Relaxed structures from a DFT study of an N dangling bond (backed by two Si) near the interface of Si3N4 on the polar faces of GaN

They can include metastable forms and reference structures, such as a clean host or a free molecule. Learned potentials proposed many of the starting structures, and made any amorphous part.

A reaction's end (Ga75H23N146Si50), relaxed in r2SCAN:
294
Lattice="11.4786 0 0 -0.4415 11.4701 0 -0.2932 -0.2245 23.9293" pbc="T T T"
H 7.262 10.308 0.023
N 10.165 1.233 0.446
N 0.035 6.636 0.544
N 9.186 4.408 0.684
N 6.994 1.969 0.797
N 3.841 2.718 0.841
N 0.763 3.573 0.837
N 6.133 4.984 0.764
N 10.544 9.642 0.817
N 4.303 11.092 0.781
N 1.689 0.447 0.926
N 3.058 5.782 0.867
N 8.307 7.36 0.927
N 5.266 8.083 0.896
N 2.165 8.866 0.859
N 7.423 10.408 1.014
Ga 8.74 2.502 1.25
Ga 9.235 10.979 1.329
Ga 6.532 0.276 1.446
Ga 0.396 1.698 1.381
Ga 5.695 3.177 1.409
Ga 10.952 4.882 1.419
Ga 4.754 6.266 1.415
Ga 1.785 7.034 1.373
Ga 10.136 7.843 1.356
Ga 0.841 10.182 1.443
Ga 3.39 0.912 1.476
Ga 2.585 4.09 1.467
Ga 7.848 5.564 1.458
Ga 3.92 9.343 1.501
Ga 7.001 8.619 1.559
N 8.797 2.508 3.27
N 10.968 4.838 3.34
N 10.107 7.85 3.318
N 9.222 10.944 3.308
N 6.535 0.2 3.401
N 3.483 0.954 3.422
N 0.351 1.752 3.354
N 5.656 3.265 3.369
N 2.571 4.006 3.409
N 7.876 5.553 3.379
N 4.816 6.321 3.385
N 1.694 7.093 3.358
N 3.912 9.368 3.42
N 0.816 10.126 3.397
N 7.004 8.616 3.464
Ga 1.684 0.462 3.996
Ga 10.089 1.243 4.002
Ga 7.013 2 3.96
Ga 3.905 2.742 4.035
Ga 0.804 3.518 4.006
Ga 9.212 4.271 3.982
Ga 6.104 5.034 4.02
Ga 3.026 5.81 3.986
Ga -0.051 6.606 4.021
Ga 8.352 7.338 4.019
Ga 2.127 8.862 4.035
Ga 10.527 9.649 3.99
Ga 7.457 10.431 4.01
Ga 5.232 8.086 4.06
Ga 4.349 11.16 4.065
N 7.008 1.99 5.931
N 9.216 4.277 5.934
N 3.023 5.808 5.95
N 10.527 9.65 5.946
N 1.688 0.462 5.968
N 10.092 1.227 5.964
N 3.903 2.747 5.984
N 0.81 3.515 5.959
N 6.116 5.035 5.962
N -0.066 6.585 5.967
N 8.344 7.347 5.959
N 5.228 8.098 5.993
N 2.132 8.877 5.98
N 7.454 10.417 5.961
N 4.345 11.162 6.006
Ga 6.561 0.212 6.603
Ga 3.447 0.969 6.626
Ga 0.38 1.736 6.629
Ga 8.762 2.496 6.589
Ga 5.675 3.247 6.594
Ga 2.578 4.027 6.605
Ga 10.98 4.792 6.594
Ga 7.885 5.555 6.564
Ga 4.785 6.302 6.601
Ga 1.713 7.087 6.598
Ga 10.103 7.88 6.606
Ga 7.005 8.627 6.579
Ga 3.897 9.373 6.617
Ga 0.81 10.155 6.625
Ga 9.215 10.914 6.616
N 8.759 2.498 8.54
N 5.668 3.238 8.544
N 10.992 4.792 8.545
N 7.88 5.567 8.5
N 4.789 6.289 8.547
N 1.718 7.089 8.538
N 6.997 8.629 8.521
N 6.548 0.196 8.563
N 3.446 0.969 8.58
N 0.389 1.73 8.601
N 2.578 4.02 8.562
N 10.11 7.906 8.554
N 3.893 9.358 8.555
N 0.817 10.151 8.596
N 9.215 10.911 8.574
Ga 9.205 4.302 9.128
Ga -0.054 6.602 9.14
Ga 8.335 7.355 9.121
Ga 5.235 8.083 9.141
Ga 10.086 1.229 9.198
Ga 6.993 1.98 9.19
Ga 3.898 2.752 9.219
Ga 0.834 3.516 9.244
Ga 6.129 5.018 9.157
Ga 3.014 5.801 9.201
Ga 2.134 8.86 9.224
Ga 7.444 10.398 9.19
Ga 4.318 11.143 9.178
Ga 1.708 0.445 9.287
Ga 10.546 9.681 9.287
N 8.345 7.376 11.035
N 10.064 1.242 11.137
N 9.198 4.34 11.05
N 6.141 4.984 11.106
N 3.005 5.801 11.145
N -0.059 6.634 11.058
N 5.245 8.046 11.076
N 4.276 11.094 11.113
N 6.993 1.96 11.157
N 3.896 2.757 11.173
N 0.828 3.527 11.24
N 2.146 8.832 11.179
N 7.43 10.393 11.156
N 1.718 0.429 11.27
N 10.555 9.743 11.319
Ga 6.476 0.154 11.714
Ga 8.773 2.563 11.696
Ga 10.96 4.866 11.652
Ga 7.871 5.621 11.713
Ga 4.797 6.25 11.704
Ga 10.092 7.897 11.731
Ga 6.998 8.586 11.701
Ga 5.668 3.218 11.776
Ga 1.675 7.05 11.815
Ga 3.932 9.282 11.75
Ga 3.492 0.965 11.865
Ga 0.35 1.712 11.855
Ga 2.603 4.052 11.924
Ga 9.127 10.999 11.87
Ga 0.93 10.103 12.01
H 3.773 1.121 13.446
H 0.205 1.521 13.392
N 6.102 -0.015 13.544
N 8.943 2.946 13.547
N 10.792 5.194 13.582
N 8.079 5.769 13.628
N 5.012 6.096 13.598
N 9.995 7.813 13.627
N 6.982 8.276 13.588
N 1.401 7.12 13.737
N 4.059 8.674 13.74
N 2.951 4.269 13.798
N 9.025 -0.013 13.928
N 5.58 3.129 13.863
H -0.016 4.529 14.001
N 1.572 9.809 13.954
H 6.551 3.377 14.086
Si 9.148 4.567 14.078
Si 8.397 7.411 14.142
H 4.263 9.611 14.123
Si 5.495 7.603 14.19
Si -0.219 6.829 14.259
H 0.446 2.656 14.447
Si 4.557 4.642 14.354
Si 2.384 8.328 14.477
H 9.325 10.961 14.477
Si 5.594 1.319 14.568
Si 6.96 11.165 14.614
Si 8.832 1.708 14.705
N 0.551 3.394 15.15
Si 0.897 10.592 15.244
N 7.253 1.364 15.273
Si 2.175 3.898 15.265
N 1.524 0.799 15.498
N 9.201 4.32 15.745
N 10.672 10.639 15.661
N 3.368 2.73 15.846
N 8.461 7.84 15.847
N 4.654 0.449 15.899
N 10.095 1.83 15.9
N 5.692 7.638 15.901
N 6.591 10.162 15.922
N -0.389 6.773 16.007
N 4.711 4.823 16.085
Si 10.611 3.452 16.17
N 2.804 8.03 16.165
Si -0.104 0.798 16.268
Si 3.02 1.168 16.276
H 9.039 5.108 16.358
N 1.954 5.246 16.396
Si 7.036 8.575 16.437
Si 9.799 7.565 16.881
Si 4.376 7.916 16.898
N 1.286 10.017 16.888
Si 5.27 10.855 16.911
Si 4.54 3.332 16.978
H 6.423 2.05 17.059
Si 0.501 5.742 17.148
Si 3.45 5.383 17.2
Si -0.368 10.188 17.283
N 4.248 9.568 17.52
N 11.073 4.199 17.611
Si 2.512 9.156 17.591
N 5.698 2.353 17.716
H 6.809 6.031 17.837
N 2.591 1.343 17.924
N 10.285 8.902 17.903
N -0.15 0.308 17.986
N 9.396 6.421 18.083
N 4.068 6.686 18.098
N 7.083 8.755 18.149
N 6.851 0.111 18.165
N 3.498 3.991 18.197
H 2.041 0.603 18.334
H 8.742 2.13 18.65
N 0.603 6.742 18.582
Si 7.927 5.978 18.793
Si 2.673 2.72 18.935
Si 7.366 10.351 18.872
Si 10.063 3.875 19.049
Si 5.916 1.266 19.147
N 9.644 2.194 19.116
N 8.357 4.414 19.336
N 2.132 8.831 19.322
Si 10.362 0.671 19.406
Si 10.566 6.502 19.367
N 8.972 10.661 19.483
Si 10.095 9.278 19.596
Si 6.504 8.114 19.717
Si 4.279 6.268 19.823
N 4.983 -0.069 19.949
Si 1.609 7.261 19.931
N 1.298 3.02 19.965
N 3.811 2.292 20.124
N 10.93 4.969 20.073
N 5.429 4.892 20.168
N 7.5 6.85 20.245
N 2.564 5.852 20.269
N 9.897 7.766 20.307
N 4.898 7.911 20.271
N 6.641 9.744 20.314
N 6.402 2.465 20.368
Si 7.117 4.028 20.437
N 2.145 0.313 20.504
N -0.022 9.895 20.465
Si 1.126 4.647 20.611
Si 1.723 10.055 20.553
Si 3.778 0.729 20.796
Si 4.897 3.358 20.755
Si 4.784 9.728 20.799
Si 1.129 1.588 21.049
H -0.392 10.685 21.01
N 10.988 0.922 21.129
Si 8.697 7.367 21.466
H 0.138 8.217 21.49
N 0.701 7.37 21.553
N 3.148 9.871 21.657
Si 7.263 10.086 21.914
N 8.367 0.277 22.146
N 7.365 4.296 22.175
N 0.777 4.826 22.322
N 8.208 8.739 22.32
N 4.518 3.629 22.415
N 9.551 6.024 22.36
N 5.534 10.139 22.404
H 7.565 0.818 22.494
N 4.073 0.929 22.476
Si 9.806 1.252 22.495
N 1.669 2.285 22.542
N 10.123 3.028 22.519
H 5.494 6.116 22.562
Si -0.159 6.237 22.649
H 0.555 10.099 22.684
Si 8.972 4.393 22.836
Si 5.787 4.719 22.942
Si 3.429 2.398 23.048
Si 0.381 3.348 23.044
Si 4.054 10.818 22.956
H 0.736 10.711 23.09
H 10.206 9.41 23.725
H 7.963 7.292 23.846
H 5.01 7.917 23.806
H 1.912 8.654 23.766

A reaction's end (Ga75H23N146Si50), relaxed in r2SCAN:
294
Lattice="11.4786 0 0 -0.4415 11.4701 0 -0.2932 -0.2245 23.9293" pbc="T T T"
H 7.197 10.309 0.025
N 10.167 1.221 0.46
N 9.164 4.374 0.72
N -0.041 6.528 0.746
N 6.987 1.951 0.813
N 6.121 4.973 0.782
N 10.53 9.599 0.822
N 4.318 11.073 0.775
N 1.685 0.416 0.875
N 3.849 2.711 0.854
N 0.757 3.542 0.879
N 3.032 5.772 0.885
N 8.287 7.339 0.948
N 5.248 8.068 0.9
N 2.147 8.836 0.897
N 7.415 10.39 1.011
Ga 8.732 2.469 1.264
Ga 9.228 10.956 1.319
Ga 3.38 0.885 1.45
Ga 0.402 1.658 1.383
Ga 5.692 3.158 1.429
Ga 4.732 6.254 1.427
Ga 1.754 7.009 1.434
Ga 10.103 7.821 1.43
Ga 0.824 10.171 1.415
Ga 6.529 0.259 1.463
Ga 2.577 4.07 1.486
Ga 10.918 4.798 1.515
Ga 7.835 5.544 1.487
Ga 3.906 9.335 1.501
Ga 6.984 8.607 1.561
N 8.781 2.49 3.287
N 9.205 10.927 3.307
N 6.52 0.186 3.414
N 3.466 0.938 3.408
N 0.343 1.727 3.36
N 5.643 3.252 3.385
N 2.557 3.991 3.427
N 10.945 4.798 3.416
N 7.859 5.538 3.404
N 4.797 6.308 3.396
N 1.675 7.075 3.401
N 10.08 7.837 3.37
N 3.894 9.357 3.423
N 0.795 10.112 3.389
N 6.984 8.603 3.468
Ga 1.673 0.44 3.995
Ga 10.077 1.224 4.004
Ga 6.999 1.984 3.971
Ga 3.889 2.721 4.037
Ga 0.794 3.487 4.032
Ga 9.182 4.246 4.02
Ga 6.083 5.022 4.033
Ga 3.011 5.793 4.008
Ga -0.074 6.584 4.05
Ga 8.323 7.326 4.043
Ga 2.106 8.856 4.039
Ga 10.512 9.644 4.001
Ga 7.442 10.417 4.012
Ga 5.211 8.077 4.064
Ga 4.331 11.149 4.064
N 6.986 1.981 5.941
N 1.67 0.453 5.969
N 10.073 1.218 5.968
N 3.883 2.737 5.986
N 0.793 3.502 5.98
N 9.187 4.268 5.963
N 6.091 5.029 5.972
N 3.002 5.798 5.966
N -0.09 6.577 5.99
N 8.316 7.34 5.978
N 5.204 8.091 5.997
N 2.11 8.872 5.985
N 10.507 9.646 5.956
N 7.433 10.409 5.965
N 4.323 11.155 6.007
Ga 6.539 0.204 6.604
Ga 3.426 0.961 6.626
Ga 0.36 1.722 6.633
Ga 8.74 2.483 6.598
Ga 5.653 3.239 6.598
Ga 2.56 4.016 6.613
Ga 10.958 4.78 6.603
Ga 7.857 5.549 6.578
Ga 4.763 6.297 6.608
Ga 1.692 7.082 6.603
Ga 10.078 7.876 6.612
Ga 6.978 8.624 6.585
Ga 3.874 9.368 6.617
Ga 0.789 10.15 6.628
Ga 9.192 10.908 6.619
N 8.732 2.496 8.546
N 5.642 3.24 8.547
N 7.85 5.569 8.51
N 1.693 7.091 8.541
N 6.967 8.632 8.525
N 6.522 0.196 8.565
N 3.421 0.97 8.58
N 0.364 1.727 8.603
N 2.555 4.02 8.568
N 10.968 4.791 8.552
N 4.763 6.292 8.552
N 10.08 7.909 8.558
N 3.868 9.36 8.554
N 0.792 10.154 8.597
N 9.186 10.912 8.576
Ga 9.177 4.302 9.122
Ga -0.081 6.605 9.134
Ga 8.303 7.36 9.121
Ga 5.207 8.085 9.143
Ga 10.06 1.229 9.197
Ga 6.965 1.981 9.19
Ga 3.875 2.751 9.218
Ga 0.809 3.514 9.241
Ga 6.099 5.019 9.161
Ga 2.989 5.804 9.199
Ga 2.109 8.864 9.218
Ga 7.416 10.4 9.191
Ga 4.292 11.144 9.174
Ga 1.683 0.448 9.286
Ga 10.52 9.686 9.282
N 9.166 4.349 11.04
N 8.305 7.388 11.033
N 10.033 1.251 11.132
N 6.106 4.993 11.111
N 2.977 5.811 11.142
N -0.092 6.647 11.051
N 5.213 8.054 11.078
N 4.246 11.102 11.109
N 6.96 1.969 11.156
N 3.872 2.763 11.17
N 0.801 3.534 11.235
N 2.117 8.846 11.17
N 7.399 10.399 11.158
N 1.691 0.444 11.267
N 10.524 9.756 11.308
Ga 10.93 4.874 11.631
Ga 6.446 0.162 11.706
Ga 8.742 2.574 11.681
Ga 7.839 5.629 11.7
Ga 4.766 6.261 11.707
Ga 10.053 7.912 11.711
Ga 6.961 8.595 11.706
Ga 3.901 9.294 11.741
Ga 0.319 1.721 11.848
Ga 5.639 3.228 11.778
Ga 1.646 7.065 11.798
Ga 3.465 0.974 11.863
Ga 2.579 4.058 11.906
Ga 9.097 11.009 11.866
Ga 0.896 10.119 11.993
H 3.767 1.144 13.445
H 0.158 1.532 13.383
N 6.068 -0.006 13.535
N 8.898 2.968 13.529
N 10.752 5.212 13.551
N 8.035 5.778 13.613
N 4.97 6.115 13.608
N 9.942 7.836 13.605
N 6.934 8.286 13.599
N 1.362 7.163 13.714
N 4.022 8.699 13.735
N 2.935 4.263 13.776
N 9 0.003 13.906
N 5.555 3.155 13.874
N 1.535 9.861 13.923
H -0.054 4.556 13.982
H 6.53 3.4 14.088
Si 9.111 4.584 14.06
Si 8.352 7.414 14.131
H 4.235 9.639 14.107
Si -0.263 6.851 14.208
Si 5.446 7.621 14.201
H 0.379 2.69 14.408
Si 4.527 4.66 14.36
Si 2.331 8.385 14.451
H 9.305 10.989 14.465
Si 5.564 1.337 14.556
Si 6.938 11.175 14.59
Si 8.794 1.724 14.677
N 0.503 3.419 15.117
Si 2.141 3.884 15.222
Si 0.869 10.672 15.204
N 7.223 1.373 15.254
N 1.503 0.879 15.452
N 10.656 10.69 15.631
N 9.162 4.348 15.732
N 8.412 7.806 15.844
N 4.639 0.496 15.897
N 10.047 1.86 15.862
N 3.356 2.772 15.855
N -0.439 6.762 15.935
N 5.631 7.648 15.934
N 6.584 10.171 15.9
N 4.683 4.881 16.11
N 2.737 8.146 16.144
Si -0.135 0.852 16.227
Si 10.562 3.467 16.153
Si 2.988 1.21 16.281
H 8.999 5.145 16.33
N 1.93 5.251 16.309
Si 7.009 8.583 16.436
Si 9.791 7.579 16.84
Si 4.283 8.009 16.853
N 1.282 10.158 16.856
Si 5.297 10.92 16.885
H 6.434 2.127 17.043
Si 4.525 3.37 16.992
Si 0.459 5.715 17.026
Si 3.377 5.38 17.172
Si -0.373 10.264 17.28
N 4.262 9.646 17.479
N 11.073 4.204 17.583
Si 2.524 9.373 17.578
N 5.708 2.412 17.708
N 10.284 8.922 17.818
N -0.18 0.398 17.919
N 2.56 1.393 17.932
H 6.915 6.067 17.889
N 6.868 0.157 18.129
N 9.505 6.464 18.105
N 3.742 6.781 18.149
N 7.099 8.785 18.139
N 3.478 4.034 18.211
H 2.047 0.641 18.371
N 0.725 6.727 18.4
H 8.798 2.196 18.766
Si 8.05 6.014 18.834
Si 7.378 10.396 18.842
Si 2.686 2.748 18.979
Si 5.931 1.312 19.129
Si 10.151 3.916 19.083
Si 2.174 7.205 19.14
N 9.725 2.241 19.181
Si 10.742 6.59 19.34
N 2.219 8.905 19.251
Si 10.422 0.68 19.408
N 8.441 4.449 19.385
N 8.973 10.693 19.428
Si 10.105 9.298 19.511
Si 6.585 8.129 19.715
N 5.063 -0.027 19.932
Si 4.376 6.247 19.971
N 3.894 2.271 20.084
N 1.364 3.09 20.053
N -0.436 5.065 20.057
N -0.013 10.085 20.054
N 5.482 4.891 20.176
N 2.594 5.972 20.317
N 7.632 6.912 20.258
N 10.091 7.805 20.344
N 4.994 7.869 20.255
N 6.699 9.764 20.308
N 6.469 2.482 20.358
Si 7.188 4.032 20.459
N 2.188 0.332 20.555
Si 1.169 4.747 20.698
Si 1.655 10.034 20.733
Si 3.82 0.693 20.807
Si 4.953 3.335 20.763
Si 4.906 9.826 20.8
H -0.389 10.708 20.78
Si 1.178 1.597 21.099
N 11.034 0.943 21.161
Si 8.83 7.409 21.47
N 3.336 9.93 21.6
Si 7.367 10.122 21.91
N 8.425 0.315 22.12
H 0.346 8.386 22.072
H 1.072 9.8 22.102
N 7.377 4.29 22.198
H 1.631 7.33 22.242
N 0.626 7.423 22.166
N 8.339 8.793 22.297
N 4.536 3.639 22.407
N 0.768 4.858 22.407
N 9.542 6.019 22.43
N 5.664 10.194 22.423
H 7.609 0.84 22.452
N 4.145 0.95 22.484
Si 9.854 1.264 22.499
N 10.144 3.043 22.547
N 1.707 2.309 22.587
H 5.517 6.111 22.579
Si 8.972 4.377 22.879
Si -0.25 6.183 22.901
Si 4.146 10.831 22.948
Si 5.802 4.711 22.966
Si 3.457 2.395 23.062
Si 0.404 3.35 23.084
H 10.159 9.343 23.73
H 4.993 7.897 23.81
H 1.865 8.647 23.807
H 7.974 7.24 23.863

A reaction's end (Ga75H23N146Si50), relaxed in r2SCAN:
294
Lattice="11.4786 0 0 -0.4415 11.4701 0 -0.2932 -0.2245 23.9293" pbc="T T T"
H 7.259 10.308 0.02
N 10.16 1.232 0.444
N 0.03 6.636 0.54
N 9.181 4.407 0.681
N 6.989 1.968 0.794
N 3.837 2.717 0.837
N 0.758 3.572 0.834
N 6.128 4.983 0.76
N 10.538 9.641 0.815
N 4.298 11.091 0.777
N 1.685 0.446 0.923
N 3.053 5.781 0.863
N 8.302 7.359 0.925
N 5.261 8.082 0.893
N 2.16 8.865 0.855
N 7.418 10.407 1.011
Ga 8.735 2.501 1.247
Ga 9.229 10.978 1.327
Ga 6.527 0.275 1.443
Ga 0.391 1.696 1.377
Ga 5.69 3.175 1.406
Ga 10.947 4.881 1.416
Ga 4.749 6.265 1.411
Ga 1.78 7.033 1.369
Ga 10.131 7.842 1.353
Ga 0.836 10.181 1.44
Ga 3.385 0.911 1.473
Ga 2.58 4.089 1.463
Ga 7.843 5.563 1.455
Ga 3.916 9.342 1.498
Ga 6.996 8.618 1.556
N 8.792 2.507 3.267
N 10.963 4.837 3.337
N 10.102 7.849 3.315
N 9.217 10.943 3.305
N 6.53 0.199 3.397
N 3.478 0.953 3.419
N 0.346 1.751 3.351
N 5.651 3.264 3.366
N 2.567 4.005 3.406
N 7.872 5.552 3.376
N 4.811 6.319 3.382
N 1.689 7.092 3.355
N 3.907 9.367 3.417
N 0.811 10.125 3.394
N 6.999 8.615 3.46
Ga 1.679 0.461 3.993
Ga 10.084 1.242 3.999
Ga 7.008 1.998 3.957
Ga 3.9 2.741 4.032
Ga 0.799 3.517 4.002
Ga 9.207 4.27 3.979
Ga 6.099 5.033 4.017
Ga 3.021 5.809 3.983
Ga -0.056 6.605 4.018
Ga 8.347 7.337 4.016
Ga 2.122 8.861 4.032
Ga 10.522 9.648 3.987
Ga 7.452 10.43 4.007
Ga 5.227 8.085 4.057
Ga 4.345 11.159 4.062
N 7.003 1.989 5.928
N 9.211 4.276 5.93
N 3.018 5.806 5.947
N 10.523 9.649 5.943
N 1.684 0.461 5.965
N 10.088 1.226 5.96
N 3.898 2.746 5.98
N 0.805 3.514 5.956
N 6.111 5.034 5.958
N -0.07 6.584 5.964
N 8.339 7.345 5.956
N 5.223 8.096 5.99
N 2.127 8.876 5.977
N 7.449 10.416 5.958
N 4.34 11.161 6.003
Ga 6.556 0.21 6.6
Ga 3.442 0.968 6.623
Ga 0.375 1.734 6.626
Ga 8.758 2.495 6.586
Ga 5.67 3.245 6.591
Ga 2.573 4.026 6.601
Ga 10.975 4.79 6.591
Ga 7.88 5.554 6.561
Ga 4.78 6.3 6.598
Ga 1.708 7.085 6.595
Ga 10.098 7.878 6.603
Ga 7 8.626 6.576
Ga 3.892 9.372 6.614
Ga 0.805 10.154 6.622
Ga 9.21 10.913 6.613
N 8.754 2.497 8.537
N 5.663 3.237 8.541
N 10.988 4.79 8.541
N 7.875 5.565 8.497
N 4.784 6.288 8.543
N 1.713 7.088 8.535
N 6.992 8.627 8.518
N 6.543 0.195 8.56
N 3.441 0.968 8.577
N 0.384 1.728 8.598
N 2.573 4.019 8.558
N 10.105 7.905 8.55
N 3.888 9.357 8.551
N 0.812 10.15 8.593
N 9.21 10.909 8.571
Ga 9.2 4.301 9.125
Ga -0.059 6.601 9.137
Ga 8.33 7.354 9.118
Ga 5.23 8.082 9.138
Ga 10.082 1.228 9.195
Ga 6.988 1.979 9.187
Ga 3.893 2.751 9.216
Ga 0.829 3.514 9.241
Ga 6.124 5.017 9.153
Ga 3.009 5.8 9.197
Ga 2.129 8.859 9.221
Ga 7.439 10.397 9.186
Ga 4.314 11.142 9.175
Ga 1.703 0.443 9.285
Ga 10.541 9.68 9.284
N 9.193 4.338 11.047
N 8.34 7.375 11.031
N 10.059 1.241 11.134
N 6.136 4.983 11.103
N 3 5.8 11.141
N -0.064 6.633 11.055
N 5.24 8.045 11.072
N 4.271 11.092 11.11
N 6.988 1.958 11.153
N 3.892 2.756 11.17
N 0.823 3.525 11.237
N 2.141 8.831 11.176
N 7.425 10.392 11.153
N 1.714 0.428 11.268
N 10.55 9.742 11.315
Ga 10.955 4.865 11.648
Ga 6.472 0.152 11.71
Ga 8.768 2.562 11.692
Ga 7.866 5.62 11.709
Ga 4.792 6.249 11.7
Ga 10.087 7.896 11.727
Ga 6.993 8.585 11.697
Ga 3.927 9.281 11.747
Ga 5.664 3.217 11.773
Ga 1.67 7.048 11.811
Ga 3.487 0.964 11.862
Ga 0.345 1.71 11.852
Ga 2.598 4.051 11.921
Ga 9.122 10.998 11.867
Ga 0.925 10.102 12.007
H 3.776 1.123 13.445
H 0.199 1.519 13.388
N 6.096 -0.019 13.54
N 8.937 2.945 13.543
N 10.786 5.192 13.579
N 8.074 5.767 13.624
N 5.006 6.094 13.595
N 9.99 7.812 13.623
N 6.976 8.275 13.584
N 1.396 7.119 13.733
N 4.054 8.673 13.736
N 2.946 4.268 13.794
N 9.02 -0.015 13.925
N 5.574 3.128 13.858
H -0.022 4.528 13.998
N 1.566 9.807 13.95
H 6.546 3.375 14.083
Si 9.142 4.565 14.075
Si 8.392 7.41 14.138
H 4.258 9.61 14.119
Si 5.489 7.602 14.187
Si 4.552 4.641 14.35
Si -0.224 6.827 14.256
H 0.44 2.655 14.444
Si 2.379 8.326 14.474
H 9.319 10.96 14.474
Si 5.585 1.316 14.562
Si 6.954 11.163 14.61
Si 8.826 1.706 14.702
N 0.545 3.392 15.147
Si 0.891 10.59 15.241
N 7.246 1.363 15.268
Si 2.169 3.896 15.262
N 1.518 0.797 15.495
N 9.195 4.319 15.742
N 10.666 10.638 15.657
N 3.362 2.728 15.842
N 8.455 7.838 15.844
N 4.648 0.446 15.895
N 10.089 1.828 15.896
N 5.686 7.636 15.897
N 6.585 10.161 15.919
N -0.395 6.771 16.003
N 4.705 4.822 16.081
Si 10.605 3.45 16.166
N 2.799 8.028 16.161
Si -0.11 0.797 16.265
Si 3.014 1.167 16.272
H 9.033 5.107 16.355
N 1.949 5.244 16.392
Si 7.031 8.574 16.433
Si 9.793 7.563 16.878
Si 4.371 7.914 16.894
N 1.28 10.015 16.884
Si 5.265 10.853 16.907
Si 4.534 3.33 16.974
H 6.416 2.048 17.055
Si 0.495 5.741 17.145
Si 3.444 5.381 17.197
Si -0.374 10.187 17.28
N 4.243 9.566 17.517
N 11.068 4.197 17.607
Si 2.506 9.155 17.587
N 5.692 2.351 17.712
H 6.803 6.029 17.833
N 2.585 1.341 17.921
N 10.279 8.901 17.899
N -0.156 0.307 17.982
N 9.39 6.42 18.079
N 4.062 6.685 18.095
N 7.078 8.753 18.145
N 6.845 0.109 18.161
N 3.493 3.99 18.193
H 2.034 0.602 18.33
H 8.737 2.128 18.645
N 0.597 6.741 18.578
Si 7.921 5.976 18.789
Si 2.667 2.719 18.931
Si 7.36 10.349 18.869
Si 10.058 3.874 19.046
Si 5.91 1.265 19.143
N 9.638 2.193 19.113
N 8.351 4.413 19.333
N 2.127 8.829 19.318
Si 10.357 0.669 19.402
Si 10.56 6.5 19.363
N 8.966 10.66 19.479
Si 10.089 9.277 19.592
Si 6.498 8.112 19.713
Si 4.274 6.266 19.819
N 4.977 -0.071 19.946
Si 1.603 7.26 19.927
N 1.293 3.018 19.962
N 3.806 2.29 20.12
N 10.924 4.967 20.069
N 5.423 4.891 20.164
N 7.495 6.848 20.242
N 2.559 5.85 20.266
N 9.891 7.765 20.303
N 4.893 7.91 20.268
N 6.635 9.743 20.311
N 6.396 2.463 20.364
Si 7.111 4.027 20.434
N 2.14 0.311 20.5
N -0.027 9.893 20.46
Si 1.718 10.054 20.548
Si 1.12 4.645 20.607
Si 3.772 0.728 20.793
Si 4.891 3.357 20.752
Si 4.778 9.726 20.795
Si 1.123 1.586 21.046
H -0.396 10.682 21.006
N 10.983 0.921 21.125
N 0.696 7.369 21.549
Si 8.691 7.365 21.462
H 0.131 8.215 21.485
N 3.142 9.869 21.654
Si 7.257 10.084 21.91
N 8.361 0.275 22.143
N 7.36 4.295 22.172
N 0.771 4.825 22.319
N 8.202 8.736 22.317
N 4.513 3.627 22.412
N 9.546 6.022 22.357
N 5.528 10.137 22.4
H 7.56 0.814 22.493
N 4.068 0.928 22.472
Si 9.801 1.25 22.492
N 1.664 2.283 22.539
N 10.117 3.027 22.515
H 5.489 6.115 22.558
Si -0.164 6.236 22.645
H 0.539 10.094 22.682
Si 8.966 4.392 22.832
Si 5.782 4.718 22.939
Si 3.424 2.397 23.045
Si 0.375 3.346 23.04
Si 4.049 10.816 22.953
H 0.723 10.703 23.088
H 10.201 9.41 23.723
H 7.959 7.291 23.843
H 5.005 7.916 23.803
H 1.908 8.654 23.762
